Relaxed structures from a DFT study of perovskite SrTiO3 with 1 In for Ti and 1 F for O in 4 formula units; lowest arrangement found, stress-free

They can include metastable forms, forms that only their symmetry keeps from distorting, and reference structures, such as a clean host or a free molecule. Many lattices were held, and may come from another functional. Learned potentials proposed many of the starting structures, and made any amorphous part.

A crystal, started in the perovskite structure (1 F, 1 In, 11 O, 4 Sr and 3 Ti atoms), relaxed in PBEsol with the lattice free:
20
Lattice="3.9083 3.9876 0.0072 3.9061 -3.9854 -0.0163 0.0091 -0.0235 -7.9609" pbc="T T T"
Sr 3.878 -3.96 -7.955
O 1.987 -1.932 -7.903
Sr 3.843 -0.005 -7.878
O 1.924 1.792 -7.95
O 5.918 -0.095 -6.152
Ti 5.843 -1.966 -6.103
Ti 1.918 -1.961 -6.004
O 3.904 -1.985 -5.964
O 3.885 1.827 -6.023
O 1.871 -0.077 -5.85
Sr 3.949 -0.045 -4.188
Sr 7.759 -0.01 -4.111
O 5.797 1.71 -4.101
O 5.881 -1.855 -4.014
O 2.481 0.102 -2.172
O 4.012 -2.42 -2.063
Ti 1.987 1.842 -2.129
In 1.941 -1.919 -2.045
O 3.778 2.51 -1.956
F 5.388 -0.081 -1.847

A crystal, started in the perovskite structure (1 F, 1 In, 11 O, 4 Sr and 3 Ti atoms), relaxed in r2SCAN+rVV10 with the lattice free:
20
Lattice="3.9068 3.9825 0.005 3.9039 -3.9796 -0.0101 0.0051 -0.015 -7.9862" pbc="T T T"
Sr 3.88 -3.961 -7.967
O 1.919 1.902 -7.981
Sr 3.881 -0.014 -7.907
O 5.86 1.958 -7.925
Ti 5.852 -1.963 -6.108
O 5.929 -0.083 -6.084
Ti 1.928 -1.964 -6.024
O 3.895 -1.955 -5.993
O 1.851 -0.064 -5.955
O 3.877 1.824 -6.037
Sr 3.926 -0.035 -4.181
Sr 7.768 -0.004 -4.121
O 5.796 1.812 -4.113
O 5.868 -1.931 -4.021
O 4.002 -2.409 -2.052
O 2.47 0.102 -2.094
Ti 1.983 1.842 -2.119
In 1.937 -1.919 -2.041
F 5.368 -0.071 -1.956
O 3.774 2.508 -1.982

A crystal, started in the perovskite structure (1 F, 1 In, 11 O, 4 Sr and 3 Ti atoms), relaxed in LDA with the lattice free:
20
Lattice="3.8733 3.9339 0.0058 3.867 -3.9277 -0.0158 0.0102 -0.0215 -7.8876" pbc="T T T"
Sr 3.848 -3.915 -7.869
O 1.954 -1.932 -7.837
Sr 3.825 -0.021 -7.803
O 5.879 -0.071 -6.069
Ti 5.796 -1.954 -6.022
O 3.849 1.799 -5.971
O 3.863 -1.928 -5.919
Ti 5.782 1.977 -5.946
O 1.839 -0.056 -5.829
Sr 3.906 -0.044 -4.139
Sr 7.694 -0.01 -4.076
O 5.741 1.723 -4.064
O 5.821 -1.847 -3.987
O 2.478 0.101 -2.121
Ti 1.968 1.823 -2.08
O 3.969 -2.4 -2.046
In 1.92 -1.895 -2.024
O 3.742 2.498 -1.953
F 5.304 -0.077 -1.876
O 1.897 1.836 -0.006
